Relaxed structures from a DFT study of Pt3Al (P4/mbm)

They can include metastable forms and reference structures, such as a clean host or a free molecule. Learned potentials proposed many of the starting structures, and made any amorphous part.

A crystal (Pt3Al), relaxed in rev-vdW-DF2:
{"group": "P4/mbm", "cell": {"a": 5.493, "c": 7.917}, "sites": [["Al", "4f", 0, 0.5, 0.2379], ["Pt", "4e", 0, 0, 0.2537], ["Pt", "4g", 0.2317, 0.7317, 0], ["Pt", "4h", 0.191, 0.309, 0.5]]}

A crystal (Pt3Al), relaxed in rev-vdW-DF2:
{"group": "I4/mcm", "cell": {"a": 5.491, "c": 7.929}, "sites": [["Al", "4b", 0, 0.5, 0.25], ["Pt", "4a", 0, 0, 0.25], ["Pt", "8h", 0.2079, 0.2921, 0.5]]}

A crystal (Pt3Al), relaxed in rev-vdW-DF2:
{"group": "Pm-3m", "cell": {"a": 3.906}, "sites": [["Al", "1a", 0, 0, 0], ["Pt", "3c", 0, 0.5, 0.5]]}
